Relaxed structures from a DFT study of a free-standing (001) film of 8 cation layers cut from antipolar orthorhombic (Pbca) HfO2; indexed on a 10.0 × 5.2 × 5.0 Å cell, bare

They can include metastable forms, forms that only their symmetry keeps from distorting, and reference structures, such as a clean host or a free molecule. Many lattices were held, and may come from another functional. Learned potentials proposed many of the starting structures, and made any amorphous part.

A film (32 Hf and 64 O atoms), relaxed in r2SCAN+rVV10:
96
Lattice="5.2154 0 0 0 9.9764 0 0 0 35.3" pbc="T T F"
O 1.507 2.045 7.001
O 4.115 2.952 7.001
Hf 5.072 1.528 7.959
Hf 2.465 3.469 7.959
O 3.779 0.027 8.756
O 1.171 4.97 8.756
O 3.672 5.128 8.849
O 1.065 9.844 8.849
O 0.975 2.444 9.459
O 3.582 2.552 9.459
Hf 2.397 0.899 10.015
Hf 5.005 4.097 10.015
Hf 2.384 6.084 10.1
Hf 4.992 8.888 10.099
O 0.563 7.068 10.623
O 3.17 7.904 10.621
O 3.961 0.234 11.345
O 1.354 4.761 11.345
O 3.821 5.249 11.384
O 1.213 9.723 11.384
O 1.971 2.051 12.008
O 4.578 2.944 12.008
Hf 0.182 1.217 12.643
Hf 2.789 3.778 12.643
Hf 0.169 6.148 12.59
Hf 2.776 8.824 12.59
O 1.945 7.078 13.198
O 4.553 7.894 13.199
O 3.849 0.234 13.859
O 1.241 4.761 13.859
O 3.97 5.229 13.887
O 1.362 9.743 13.887
O 0.647 2.095 14.534
O 3.254 2.901 14.534
Hf 2.422 6.135 15.098
Hf 5.03 8.837 15.098
Hf 2.424 1.141 15.157
Hf 5.031 3.854 15.157
O 0.643 7.078 15.725
O 3.25 7.894 15.725
O 3.971 0.237 16.379
O 1.363 4.759 16.379
O 3.847 5.225 16.404
O 1.239 9.747 16.404
O 1.959 2.088 17.05
O 4.566 2.907 17.049
Hf 0.181 6.146 17.62
Hf 2.789 8.826 17.62
Hf 0.181 1.158 17.68
Hf 2.789 3.838 17.68
O 1.959 7.077 18.251
O 4.566 7.895 18.251
O 3.847 0.237 18.897
O 1.239 4.759 18.897
O 3.971 5.225 18.921
O 1.363 9.747 18.922
O 0.642 2.09 19.575
O 3.25 2.906 19.575
Hf 2.424 6.13 20.143
Hf 5.031 8.843 20.143
Hf 2.422 1.147 20.202
Hf 5.03 3.849 20.202
O 0.647 7.084 20.767
O 3.254 7.889 20.767
O 3.97 0.241 21.414
O 1.362 4.755 21.413
O 3.849 5.223 21.442
O 1.241 9.75 21.441
O 1.945 2.09 22.102
O 4.553 2.906 22.102
Hf 0.169 1.16 22.71
Hf 2.776 3.837 22.71
Hf 0.182 6.206 22.657
Hf 2.789 8.767 22.657
O 1.971 7.04 23.292
O 4.578 7.933 23.293
O 3.821 0.261 23.916
O 1.213 4.736 23.917
O 3.961 5.223 23.956
O 1.354 9.75 23.956
O 0.563 2.081 24.677
O 3.17 2.917 24.679
Hf 2.385 1.097 25.2
Hf 4.992 3.901 25.201
Hf 2.397 5.888 25.286
Hf 5.005 9.086 25.286
O 0.975 7.433 25.842
O 3.582 7.541 25.842
O 3.673 0.141 26.451
O 1.065 4.857 26.452
O 3.779 5.016 26.545
O 1.172 9.959 26.544
Hf 5.073 6.517 27.341
Hf 2.465 8.458 27.341
O 1.508 7.034 28.299
O 4.116 7.942 28.299

A film (32 Hf and 64 O atoms), relaxed in r2SCAN+rVV10:
96
Lattice="5.2154 0 0 0 9.9764 0 0 0 35.3" pbc="T T F"
O 3.307 2.102 6.977
O 0.699 2.893 6.978
Hf 4.901 1.529 7.973
Hf 2.293 3.465 7.974
O 3.587 5.017 8.829
O 1.084 5.076 8.83
O 3.692 9.895 8.83
O 0.979 9.953 8.828
O 1.123 2.474 9.442
O 3.73 2.52 9.442
Hf 2.398 0.905 10.037
Hf 5.005 4.088 10.037
Hf 2.373 6.076 10.122
Hf 4.981 8.894 10.121
O 0.59 7.093 10.678
O 3.197 7.877 10.677
O 3.984 0.234 11.379
O 1.376 4.759 11.38
O 3.848 5.243 11.382
O 1.24 9.727 11.381
O 1.987 2.054 12.033
O 4.594 2.938 12.032
Hf 0.185 6.152 12.613
Hf 2.793 8.818 12.613
Hf 0.199 1.213 12.671
Hf 2.807 3.781 12.671
O 1.957 7.078 13.235
O 4.564 7.891 13.236
O 3.861 0.233 13.886
O 1.254 4.76 13.887
O 3.981 5.227 13.903
O 1.373 9.742 13.903
O 0.66 2.093 14.559
O 3.268 2.9 14.56
Hf 2.434 6.134 15.125
Hf 5.041 8.835 15.125
Hf 2.437 1.139 15.182
Hf 5.045 3.854 15.182
O 0.656 7.078 15.755
O 3.264 7.892 15.755
O 3.984 0.236 16.405
O 1.377 4.757 16.405
O 3.861 5.223 16.426
O 1.254 9.747 16.426
O 1.973 2.087 17.075
O 4.58 2.906 17.075
Hf 0.195 6.145 17.647
Hf 2.803 8.825 17.647
Hf 0.195 1.157 17.705
Hf 2.803 3.836 17.705
O 1.971 7.076 18.278
O 4.579 7.894 18.278
O 3.859 0.236 18.922
O 1.252 4.758 18.923
O 3.983 5.224 18.946
O 1.375 9.747 18.946
O 0.655 2.089 19.601
O 3.262 2.905 19.601
Hf 2.434 1.146 20.227
Hf 5.042 3.848 20.228
Hf 2.436 6.129 20.169
Hf 5.044 8.842 20.169
O 0.659 7.082 20.792
O 3.267 7.889 20.792
O 3.982 0.24 21.439
O 1.375 4.754 21.439
O 3.862 5.222 21.467
O 1.254 9.749 21.467
O 1.958 2.089 22.128
O 4.565 2.905 22.127
Hf 0.181 1.159 22.736
Hf 2.789 3.836 22.736
Hf 0.194 6.205 22.683
Hf 2.802 8.766 22.683
O 1.984 7.039 23.317
O 4.591 7.932 23.318
O 3.833 0.26 23.942
O 1.226 4.735 23.942
O 3.974 5.222 23.981
O 1.366 9.749 23.981
O 0.575 2.079 24.703
O 3.183 2.915 24.705
Hf 2.397 1.096 25.226
Hf 5.005 3.899 25.226
Hf 2.41 5.886 25.311
Hf 5.018 9.085 25.311
O 0.987 7.431 25.866
O 3.595 7.54 25.866
O 3.686 0.14 26.476
O 1.078 4.854 26.476
O 3.793 5.015 26.57
O 1.185 9.957 26.57
Hf 5.087 6.515 27.366
Hf 2.479 8.456 27.366
O 1.523 7.031 28.323
O 4.131 7.941 28.323

A film (32 Hf and 64 O atoms), relaxed in r2SCAN+rVV10:
96
Lattice="5.2154 0 0 0 9.9764 0 0 0 35.2" pbc="T T F"
O 1.812 1.967 7.014
O 4.42 3.018 7.018
Hf 0.063 1.401 7.76
Hf 2.669 3.583 7.761
O 3.858 0.127 8.618
O 1.25 4.856 8.618
O 3.767 5.232 8.654
O 1.16 9.728 8.654
O 0.683 2.205 9.473
O 3.289 2.779 9.475
Hf 2.412 0.933 9.865
Hf 5.019 4.049 9.865
Hf 2.416 6.074 9.945
Hf 5.024 8.885 9.945
O 0.598 7.063 10.447
O 3.205 7.897 10.445
O 3.958 0.235 11.181
O 1.35 4.748 11.181
O 3.831 5.234 11.209
O 1.224 9.725 11.208
O 1.99 2.024 11.894
O 4.597 2.959 11.893
Hf 0.178 6.138 12.425
Hf 2.785 8.822 12.425
Hf 0.184 1.214 12.478
Hf 2.792 3.769 12.477
O 1.955 7.069 13.02
O 4.562 7.891 13.021
O 3.854 0.227 13.695
O 1.246 4.757 13.695
O 3.973 5.228 13.717
O 1.365 9.732 13.717
O 0.642 2.08 14.381
O 3.249 2.904 14.381
Hf 2.427 6.127 14.933
Hf 5.035 8.833 14.933
Hf 2.425 1.137 14.99
Hf 5.033 3.847 14.99
O 0.647 7.072 15.555
O 3.254 7.888 15.554
O 3.974 0.231 16.214
O 1.366 4.753 16.214
O 3.851 5.22 16.237
O 1.243 9.74 16.236
O 1.964 2.08 16.885
O 4.571 2.903 16.885
Hf 0.185 1.153 17.513
Hf 2.793 3.831 17.513
Hf 0.186 6.14 17.455
Hf 2.794 8.82 17.455
O 1.964 7.07 18.084
O 4.571 7.889 18.084
O 3.852 0.229 18.735
O 1.244 4.754 18.735
O 3.975 5.22 18.755
O 1.367 9.74 18.755
O 0.647 2.084 19.406
O 3.254 2.899 19.406
Hf 2.424 1.141 20.035
Hf 5.032 3.842 20.035
Hf 2.428 6.122 19.979
Hf 5.036 8.837 19.979
O 0.651 7.076 20.602
O 3.259 7.883 20.601
O 3.971 0.233 21.259
O 1.363 4.749 21.259
O 3.852 5.216 21.275
O 1.244 9.743 21.275
O 1.947 2.085 21.926
O 4.555 2.898 21.925
Hf 0.176 1.159 22.548
Hf 2.783 3.824 22.548
Hf 0.19 6.195 22.491
Hf 2.797 8.763 22.491
O 1.977 7.037 23.13
O 4.584 7.921 23.131
O 3.839 0.249 23.782
O 1.231 4.734 23.782
O 3.974 5.217 23.783
O 1.367 9.741 23.783
O 0.581 2.099 24.483
O 3.188 2.883 24.484
Hf 2.364 1.082 25.041
Hf 4.972 3.9 25.041
Hf 2.388 5.888 25.126
Hf 4.996 9.07 25.126
O 1.114 7.456 25.722
O 3.721 7.502 25.722
O 3.578 0.023 26.335
O 1.075 0.082 26.333
O 3.683 4.9 26.333
O 0.97 4.958 26.335
Hf 4.891 6.51 27.19
Hf 2.284 8.447 27.191
O 3.297 7.082 28.186
O 0.69 7.875 28.186

A film (32 Hf and 64 O atoms), relaxed in r2SCAN+rVV10:
96
Lattice="5.2154 0 0 0 9.9764 0 0 0 35.1" pbc="T T F"
O 1.5 2.046 6.988
O 4.107 2.951 6.988
Hf 5.066 1.528 7.947
Hf 2.458 3.469 7.947
O 3.773 0.028 8.746
O 1.165 4.97 8.746
O 3.666 5.129 8.837
O 1.058 9.844 8.837
O 0.969 2.444 9.447
O 3.576 2.553 9.447
Hf 2.39 0.899 10.003
Hf 4.998 4.097 10.004
Hf 2.378 6.084 10.089
Hf 4.985 8.889 10.088
O 0.556 7.069 10.612
O 3.164 7.904 10.61
O 3.955 0.235 11.335
O 1.347 4.761 11.335
O 3.814 5.248 11.373
O 1.206 9.724 11.372
O 1.963 2.052 11.999
O 4.57 2.944 11.998
Hf 0.175 1.218 12.633
Hf 2.782 3.779 12.634
Hf 0.162 6.148 12.58
Hf 2.769 8.825 12.58
O 1.938 7.078 13.188
O 4.545 7.894 13.188
O 3.841 0.235 13.849
O 1.233 4.761 13.85
O 3.962 5.229 13.877
O 1.354 9.743 13.877
O 0.639 2.095 14.525
O 3.247 2.901 14.525
Hf 2.416 1.141 15.148
Hf 5.024 3.855 15.148
Hf 2.414 6.135 15.089
Hf 5.021 8.838 15.089
O 0.634 7.078 15.715
O 3.241 7.895 15.715
O 3.963 0.237 16.37
O 1.355 4.759 16.37
O 3.839 5.225 16.394
O 1.231 9.748 16.394
O 1.951 2.089 17.042
O 4.558 2.907 17.042
Hf 0.173 6.148 17.612
Hf 2.781 8.826 17.612
Hf 0.174 1.158 17.672
Hf 2.781 3.839 17.672
O 1.952 7.075 18.239
O 4.559 7.898 18.239
O 3.838 0.238 18.888
O 1.231 4.759 18.889
O 3.962 5.226 18.912
O 1.354 9.748 18.912
O 0.634 2.091 19.571
O 3.242 2.907 19.571
Hf 2.413 6.132 20.135
Hf 5.021 8.842 20.135
Hf 2.415 1.146 20.193
Hf 5.023 3.852 20.193
O 0.629 7.076 20.745
O 3.237 7.899 20.744
O 3.96 0.247 21.408
O 1.352 4.751 21.408
O 3.841 5.222 21.431
O 1.233 9.752 21.431
O 1.942 2.088 22.104
O 4.55 2.91 22.104
Hf 0.172 6.21 22.648
Hf 2.779 8.765 22.647
Hf 0.165 1.157 22.7
Hf 2.773 3.842 22.7
O 1.977 7.02 23.232
O 4.584 7.955 23.232
O 3.819 0.253 23.916
O 1.211 4.745 23.917
O 3.945 5.231 23.944
O 1.338 9.743 23.944
O 0.585 2.083 24.677
O 3.193 2.916 24.68
Hf 2.404 1.093 25.179
Hf 5.011 3.905 25.18
Hf 2.399 5.93 25.261
Hf 5.007 9.046 25.26
O 0.669 7.2 25.651
O 3.278 7.775 25.653
O 3.756 0.251 26.471
O 1.147 4.748 26.471
O 3.845 5.123 26.507
O 1.238 9.852 26.507
Hf 0.049 6.397 27.364
Hf 2.659 8.579 27.366
O 1.801 6.961 28.106
O 4.408 8.013 28.112
